Relaxed crystal structures

Th4GeTeSe2 (P4/mmm), relaxed in r2SCAN+rVV10:
{"group": "P4/mmm", "cell": {"a": 6.067, "c": 6.063}, "sites": [["Ge", "1a", 0, 0, 0], ["Te", "1c", 0.5, 0.5, 0], ["Se", "2e", 0, 0.5, 0.5], ["Th", "2f", 0, 0.5, 0], ["Th", "1b", 0, 0, 0.5], ["Th", "1d", 0.5, 0.5, 0.5]]}

Y5GeTe4 (I4/m), relaxed in r2SCAN+rVV10:
{"group": "I4/m", "cell": {"a": 9.648, "c": 6.082}, "sites": [["Ge", "2a", 0, 0, 0], ["Y", "2b", 0, 0, 0.5], ["Y", "8h", 0.2757, 0.0967, 0], ["Te", "8h", 0.1943, 0.4077, 0]]}

Mg2Pd2GeTe (P-4m2), relaxed in r2SCAN+rVV10:
{"group": "P-4m2", "cell": {"a": 4.322, "c": 6.305}, "sites": [["Ge", "1a", 0, 0, 0], ["Te", "1c", 0.5, 0.5, 0.5], ["Mg", "1b", 0.5, 0.5, 0], ["Mg", "1d", 0, 0, 0.5], ["Pd", "2g", 0, 0.5, 0.2322]]}

Li4Pd2GeTe (P-4m2), relaxed in r2SCAN+rVV10:
{"group": "P-4m2", "cell": {"a": 4.168, "c": 6.925}, "sites": [["Ge", "1a", 0, 0, 0], ["Te", "1c", 0.5, 0.5, 0.5], ["Li", "1b", 0.5, 0.5, 0], ["Li", "1d", 0, 0, 0.5], ["Pd", "2g", 0, 0.5, 0.2141], ["Li", "2g", 0, 0.5, 0.7755]]}

Li4PdGeTe (R3m), relaxed in r2SCAN:
{"group": "R3m", "cell": {"a": 4.309, "c": 23.874}, "sites": [["Ge", "3a", 0, 0, 0], ["Pd", "3a", 0, 0, 0.3376], ["Li", "3a", 0, 0, 0.7284], ["Li", "3a", 0, 0, 0.1204], ["Te", "3a", 0, 0, 0.4958], ["Li", "3a", 0, 0, 0.8794], ["Li", "3a", 0, 0, 0.6144]]}

Li10Au3Ge3Te2 (R3m), relaxed in r2SCAN:
{"group": "R3m", "cell": {"a": 4.42, "c": 55.911}, "sites": [["Ge", "3a", 0, 0, 0], ["Au", "3a", 0, 0, 0.3448], ["Li", "3a", 0, 0, 0.6959], ["Li", "3a", 0, 0, 0.0462], ["Ge", "3a", 0, 0, 0.3935], ["Au", "3a", 0, 0, 0.7439], ["Li", "3a", 0, 0, 0.0907], ["Li", "3a", 0, 0, 0.441], ["Ge", "3a", 0, 0, 0.7922], ["Au", "3a", 0, 0, 0.136], ["Li", "3a", 0, 0, 0.487], ["Li", "3a", 0, 0, 0.8428], ["Te", "3a", 0, 0, 0.1956], ["Li", "3a", 0, 0, 0.5485], ["Li", "3a", 0, 0, 0.2479], ["Te", "3a", 0, 0, 0.598], ["Li", "3a", 0, 0, 0.9505], ["Li", "3a", 0, 0, 0.6483]]}

Li12Mg4Pd5Ge5Te3 (R3m), relaxed in r2SCAN+rVV10:
{"group": "R3m", "cell": {"a": 4.388, "c": 88.1}, "sites": [["Ge", "3a", 0, 0, 0], ["Pd", "3a", 0, 0, 0.3406], ["Mg", "3a", 0, 0, 0.6846], ["Li", "3a", 0, 0, 0.0295], ["Ge", "3a", 0, 0, 0.3717], ["Pd", "3a", 0, 0, 0.7152], ["Mg", "3a", 0, 0, 0.0591], ["Li", "3a", 0, 0, 0.4026], ["Ge", "3a", 0, 0, 0.7458], ["Pd", "3a", 0, 0, 0.0892], ["Mg", "3a", 0, 0, 0.4328], ["Li", "3a", 0, 0, 0.776], ["Ge", "3a", 0, 0, 0.1197], ["Pd", "3a", 0, 0, 0.4632], ["Mg", "3a", 0, 0, 0.8065], ["Li", "3a", 0, 0, 0.1506], ["Ge", "3a", 0, 0, 0.4934], ["Pd", "3a", 0, 0, 0.836], ["Li", "3a", 0, 0, 0.1787], ["Li", "3a", 0, 0, 0.523], ["Te", "3a", 0, 0, 0.8688], ["Li", "3a", 0, 0, 0.2147], ["Li", "3a", 0, 0, 0.9018], ["Te", "3a", 0, 0, 0.246], ["Li", "3a", 0, 0, 0.5912], ["Li", "3a", 0, 0, 0.2785], ["Te", "3a", 0, 0, 0.6226], ["Li", "3a", 0, 0, 0.9684], ["Li", "3a", 0, 0, 0.6538]]}

Li13Mg3Pd5Ge5Te3 (R3m), relaxed in r2SCAN+rVV10:
{"group": "R3m", "cell": {"a": 4.374, "c": 87.689}, "sites": [["Ge", "3a", 0, 0, 0], ["Pd", "3a", 0, 0, 0.3402], ["Mg", "3a", 0, 0, 0.6844], ["Li", "3a", 0, 0, 0.0304], ["Ge", "3a", 0, 0, 0.371], ["Pd", "3a", 0, 0, 0.7146], ["Li", "3a", 0, 0, 0.0588], ["Li", "3a", 0, 0, 0.4002], ["Ge", "3a", 0, 0, 0.7442], ["Pd", "3a", 0, 0, 0.0882], ["Mg", "3a", 0, 0, 0.431], ["Li", "3a", 0, 0, 0.7747], ["Ge", "3a", 0, 0, 0.1185], ["Pd", "3a", 0, 0, 0.4618], ["Mg", "3a", 0, 0, 0.8052], ["Li", "3a", 0, 0, 0.1497], ["Ge", "3a", 0, 0, 0.4922], ["Pd", "3a", 0, 0, 0.8348], ["Li", "3a", 0, 0, 0.1778], ["Li", "3a", 0, 0, 0.5219], ["Te", "3a", 0, 0, 0.8679], ["Li", "3a", 0, 0, 0.2139], ["Li", "3a", 0, 0, 0.9009], ["Te", "3a", 0, 0, 0.2453], ["Li", "3a", 0, 0, 0.5906], ["Li", "3a", 0, 0, 0.278], ["Te", "3a", 0, 0, 0.6221], ["Li", "3a", 0, 0, 0.9681], ["Li", "3a", 0, 0, 0.6535]]}

Li13Mg3Pd5Ge5Te3 (R3m), relaxed in PBEsol:
{"group": "R3m", "cell": {"a": 4.361, "c": 87.451}, "sites": [["Ge", "3a", 0, 0, 0], ["Pd", "3a", 0, 0, 0.3401], ["Mg", "3a", 0, 0, 0.6845], ["Li", "3a", 0, 0, 0.0305], ["Ge", "3a", 0, 0, 0.3712], ["Pd", "3a", 0, 0, 0.7148], ["Li", "3a", 0, 0, 0.059], ["Li", "3a", 0, 0, 0.4005], ["Ge", "3a", 0, 0, 0.7444], ["Pd", "3a", 0, 0, 0.0883], ["Mg", "3a", 0, 0, 0.4313], ["Li", "3a", 0, 0, 0.775], ["Ge", "3a", 0, 0, 0.1188], ["Pd", "3a", 0, 0, 0.4621], ["Mg", "3a", 0, 0, 0.8056], ["Li", "3a", 0, 0, 0.1501], ["Ge", "3a", 0, 0, 0.4926], ["Pd", "3a", 0, 0, 0.8354], ["Li", "3a", 0, 0, 0.1784], ["Li", "3a", 0, 0, 0.5221], ["Te", "3a", 0, 0, 0.868], ["Li", "3a", 0, 0, 0.2141], ["Li", "3a", 0, 0, 0.9011], ["Te", "3a", 0, 0, 0.2455], ["Li", "3a", 0, 0, 0.5907], ["Li", "3a", 0, 0, 0.278], ["Te", "3a", 0, 0, 0.6222], ["Li", "3a", 0, 0, 0.9681], ["Li", "3a", 0, 0, 0.6536]]}

Li17Mg5Pd7Ge7Te4 (R3m), relaxed in r2SCAN+rVV10:
{"group": "R3m", "cell": {"a": 4.373, "c": 121.111}, "sites": [["Ge", "3a", 0, 0, 0], ["Pd", "3a", 0, 0, 0.3382], ["Mg", "3a", 0, 0, 0.6797], ["Li", "3a", 0, 0, 0.0217], ["Ge", "3a", 0, 0, 0.3617], ["Pd", "3a", 0, 0, 0.7019], ["Mg", "3a", 0, 0, 0.0434], ["Li", "3a", 0, 0, 0.3852], ["Ge", "3a", 0, 0, 0.7242], ["Pd", "3a", 0, 0, 0.0651], ["Li", "3a", 0, 0, 0.406], ["Li", "3a", 0, 0, 0.7452], ["Ge", "3a", 0, 0, 0.0866], ["Pd", "3a", 0, 0, 0.4275], ["Mg", "3a", 0, 0, 0.7676], ["Li", "3a", 0, 0, 0.1088], ["Ge", "3a", 0, 0, 0.4496], ["Pd", "3a", 0, 0, 0.7899], ["Mg", "3a", 0, 0, 0.131], ["Li", "3a", 0, 0, 0.4718], ["Ge", "3a", 0, 0, 0.8122], ["Pd", "3a", 0, 0, 0.1531], ["Mg", "3a", 0, 0, 0.4938], ["Li", "3a", 0, 0, 0.8351], ["Ge", "3a", 0, 0, 0.1753], ["Pd", "3a", 0, 0, 0.5151], ["Li", "3a", 0, 0, 0.8556], ["Li", "3a", 0, 0, 0.1969], ["Te", "3a", 0, 0, 0.5395], ["Li", "3a", 0, 0, 0.8819], ["Li", "3a", 0, 0, 0.5633], ["Te", "3a", 0, 0, 0.9048], ["Li", "3a", 0, 0, 0.2467], ["Li", "3a", 0, 0, 0.9283], ["Te", "3a", 0, 0, 0.2697], ["Li", "3a", 0, 0, 0.6115], ["Li", "3a", 0, 0, 0.2931], ["Te", "3a", 0, 0, 0.6345], ["Li", "3a", 0, 0, 0.9768], ["Li", "3a", 0, 0, 0.6571]]}

Li16Cu5Ge5Te3 (R3m), relaxed in r2SCAN:
{"group": "R3m", "cell": {"a": 4.267, "c": 87.514}, "sites": [["Ge", "3a", 0, 0, 0], ["Cu", "3a", 0, 0, 0.3395], ["Li", "3a", 0, 0, 0.6837], ["Li", "3a", 0, 0, 0.0288], ["Ge", "3a", 0, 0, 0.3708], ["Cu", "3a", 0, 0, 0.7135], ["Li", "3a", 0, 0, 0.0575], ["Li", "3a", 0, 0, 0.4007], ["Ge", "3a", 0, 0, 0.7425], ["Cu", "3a", 0, 0, 0.0865], ["Li", "3a", 0, 0, 0.43], ["Li", "3a", 0, 0, 0.7718], ["Ge", "3a", 0, 0, 0.1152], ["Cu", "3a", 0, 0, 0.4593], ["Li", "3a", 0, 0, 0.8005], ["Li", "3a", 0, 0, 0.1444], ["Ge", "3a", 0, 0, 0.489], ["Cu", "3a", 0, 0, 0.8286], ["Li", "3a", 0, 0, 0.1734], ["Li", "3a", 0, 0, 0.5198], ["Te", "3a", 0, 0, 0.8656], ["Li", "3a", 0, 0, 0.2121], ["Li", "3a", 0, 0, 0.8989], ["Te", "3a", 0, 0, 0.2439], ["Li", "3a", 0, 0, 0.5897], ["Li", "3a", 0, 0, 0.2768], ["Te", "3a", 0, 0, 0.6216], ["Li", "3a", 0, 0, 0.9679], ["Li", "3a", 0, 0, 0.6536]]}

Li22Cu7Ge7Te4 (R3m), relaxed in r2SCAN+rVV10:
{"group": "R3m", "cell": {"a": 4.256, "c": 118.667}, "sites": [["Ge", "3a", 0, 0, 0], ["Cu", "3a", 0, 0, 0.3382], ["Li", "3a", 0, 0, 0.6794], ["Li", "3a", 0, 0, 0.0211], ["Ge", "3a", 0, 0, 0.3606], ["Cu", "3a", 0, 0, 0.7012], ["Li", "3a", 0, 0, 0.0421], ["Li", "3a", 0, 0, 0.3823], ["Ge", "3a", 0, 0, 0.7223], ["Cu", "3a", 0, 0, 0.0633], ["Li", "3a", 0, 0, 0.4035], ["Li", "3a", 0, 0, 0.7438], ["Ge", "3a", 0, 0, 0.0845], ["Cu", "3a", 0, 0, 0.4249], ["Li", "3a", 0, 0, 0.7653], ["Li", "3a", 0, 0, 0.1059], ["Ge", "3a", 0, 0, 0.4462], ["Cu", "3a", 0, 0, 0.7868], ["Li", "3a", 0, 0, 0.1276], ["Li", "3a", 0, 0, 0.4676], ["Ge", "3a", 0, 0, 0.8079], ["Cu", "3a", 0, 0, 0.1491], ["Li", "3a", 0, 0, 0.4885], ["Li", "3a", 0, 0, 0.8294], ["Ge", "3a", 0, 0, 0.1708], ["Cu", "3a", 0, 0, 0.509], ["Li", "3a", 0, 0, 0.8505], ["Li", "3a", 0, 0, 0.1931], ["Te", "3a", 0, 0, 0.5357], ["Li", "3a", 0, 0, 0.8786], ["Li", "3a", 0, 0, 0.56], ["Te", "3a", 0, 0, 0.902], ["Li", "3a", 0, 0, 0.2444], ["Li", "3a", 0, 0, 0.926], ["Te", "3a", 0, 0, 0.2679], ["Li", "3a", 0, 0, 0.6103], ["Li", "3a", 0, 0, 0.2919], ["Te", "3a", 0, 0, 0.6337], ["Li", "3a", 0, 0, 0.9765], ["Li", "3a", 0, 0, 0.6571]]}

Li17Mg5Pd7Ge7Te4 (R3m), relaxed in r2SCAN+rVV10:
{"group": "R3m", "cell": {"a": 4.379, "c": 118.862}, "sites": [["Ge", "3a", 0, 0, 0], ["Pd", "3a", 0, 0, 0.6737], ["Mg", "3a", 0, 0, 0.3479], ["Li", "3a", 0, 0, 0.0226], ["Ge", "3a", 0, 0, 0.6964], ["Pd", "3a", 0, 0, 0.3705], ["Mg", "3a", 0, 0, 0.045], ["Li", "3a", 0, 0, 0.719], ["Ge", "3a", 0, 0, 0.3931], ["Pd", "3a", 0, 0, 0.0676], ["Mg", "3a", 0, 0, 0.7416], ["Li", "3a", 0, 0, 0.4162], ["Ge", "3a", 0, 0, 0.0901], ["Pd", "3a", 0, 0, 0.7633], ["Li", "3a", 0, 0, 0.4371], ["Li", "3a", 0, 0, 0.1121], ["Te", "3a", 0, 0, 0.7883], ["Li", "3a", 0, 0, 0.4641], ["Li", "3a", 0, 0, 0.8124], ["Te", "3a", 0, 0, 0.4876], ["Li", "3a", 0, 0, 0.1627], ["Li", "3a", 0, 0, 0.5112], ["Te", "3a", 0, 0, 0.1863], ["Li", "3a", 0, 0, 0.8616], ["Li", "3a", 0, 0, 0.2099], ["Te", "3a", 0, 0, 0.8856], ["Li", "3a", 0, 0, 0.5618], ["Li", "3a", 0, 0, 0.2368], ["Pd", "3a", 0, 0, 0.9106], ["Ge", "3a", 0, 0, 0.5838], ["Li", "3a", 0, 0, 0.2578], ["Mg", "3a", 0, 0, 0.9323], ["Pd", "3a", 0, 0, 0.6063], ["Ge", "3a", 0, 0, 0.281], ["Li", "3a", 0, 0, 0.9547], ["Mg", "3a", 0, 0, 0.6291], ["Pd", "3a", 0, 0, 0.3035], ["Ge", "3a", 0, 0, 0.9772], ["Li", "3a", 0, 0, 0.652], ["Li", "3a", 0, 0, 0.3252]]}

Li17Mg5Pd7Ge7Te4 (R3m), relaxed in r2SCAN+rVV10:
{"group": "R3m", "cell": {"a": 4.381, "c": 240.881}, "sites": [["Ge", "3a", 0, 0, 0], ["Pd", "3a", 0, 0, 0.6693], ["Mg", "3a", 0, 0, 0.3399], ["Li", "3a", 0, 0, 0.0108], ["Ge", "3a", 0, 0, 0.6808], ["Pd", "3a", 0, 0, 0.3511], ["Mg", "3a", 0, 0, 0.0217], ["Li", "3a", 0, 0, 0.6926], ["Ge", "3a", 0, 0, 0.3622], ["Pd", "3a", 0, 0, 0.0326], ["Li", "3a", 0, 0, 0.7031], ["Li", "3a", 0, 0, 0.3727], ["Ge", "3a", 0, 0, 0.0434], ["Pd", "3a", 0, 0, 0.7139], ["Mg", "3a", 0, 0, 0.384], ["Li", "3a", 0, 0, 0.0545], ["Ge", "3a", 0, 0, 0.7249], ["Pd", "3a", 0, 0, 0.3952], ["Mg", "3a", 0, 0, 0.0656], ["Li", "3a", 0, 0, 0.736], ["Ge", "3a", 0, 0, 0.4064], ["Pd", "3a", 0, 0, 0.0767], ["Mg", "3a", 0, 0, 0.747], ["Li", "3a", 0, 0, 0.4179], ["Ge", "3a", 0, 0, 0.0878], ["Pd", "3a", 0, 0, 0.758], ["Li", "3a", 0, 0, 0.4285], ["Li", "3a", 0, 0, 0.0983], ["Ge", "3a", 0, 0, 0.7688], ["Pd", "3a", 0, 0, 0.4394], ["Mg", "3a", 0, 0, 0.1095], ["Li", "3a", 0, 0, 0.7799], ["Ge", "3a", 0, 0, 0.4503], ["Pd", "3a", 0, 0, 0.1207], ["Mg", "3a", 0, 0, 0.7911], ["Li", "3a", 0, 0, 0.4614], ["Ge", "3a", 0, 0, 0.1318], ["Pd", "3a", 0, 0, 0.8022], ["Mg", "3a", 0, 0, 0.4725], ["Li", "3a", 0, 0, 0.1433], ["Ge", "3a", 0, 0, 0.8132], ["Pd", "3a", 0, 0, 0.4835], ["Li", "3a", 0, 0, 0.1539], ["Li", "3a", 0, 0, 0.8237], ["Ge", "3a", 0, 0, 0.4943], ["Pd", "3a", 0, 0, 0.1647], ["Mg", "3a", 0, 0, 0.835], ["Li", "3a", 0, 0, 0.5054], ["Ge", "3a", 0, 0, 0.1757], ["Pd", "3a", 0, 0, 0.8462], ["Mg", "3a", 0, 0, 0.5165], ["Li", "3a", 0, 0, 0.1871], ["Ge", "3a", 0, 0, 0.8573], ["Pd", "3a", 0, 0, 0.5272], ["Li", "3a", 0, 0, 0.1974], ["Li", "3a", 0, 0, 0.8681], ["Te", "3a", 0, 0, 0.5394], ["Li", "3a", 0, 0, 0.2106], ["Li", "3a", 0, 0, 0.5514], ["Te", "3a", 0, 0, 0.2222], ["Li", "3a", 0, 0, 0.8931], ["Li", "3a", 0, 0, 0.2339], ["Te", "3a", 0, 0, 0.9047], ["Li", "3a", 0, 0, 0.5756], ["Li", "3a", 0, 0, 0.9164], ["Te", "3a", 0, 0, 0.5872], ["Li", "3a", 0, 0, 0.2581], ["Li", "3a", 0, 0, 0.5989], ["Te", "3a", 0, 0, 0.2697], ["Li", "3a", 0, 0, 0.9406], ["Li", "3a", 0, 0, 0.2814], ["Te", "3a", 0, 0, 0.9522], ["Li", "3a", 0, 0, 0.6231], ["Li", "3a", 0, 0, 0.9639], ["Te", "3a", 0, 0, 0.6347], ["Li", "3a", 0, 0, 0.3056], ["Li", "3a", 0, 0, 0.6464], ["Te", "3a", 0, 0, 0.3172], ["Li", "3a", 0, 0, 0.9883], ["Li", "3a", 0, 0, 0.3285]]}
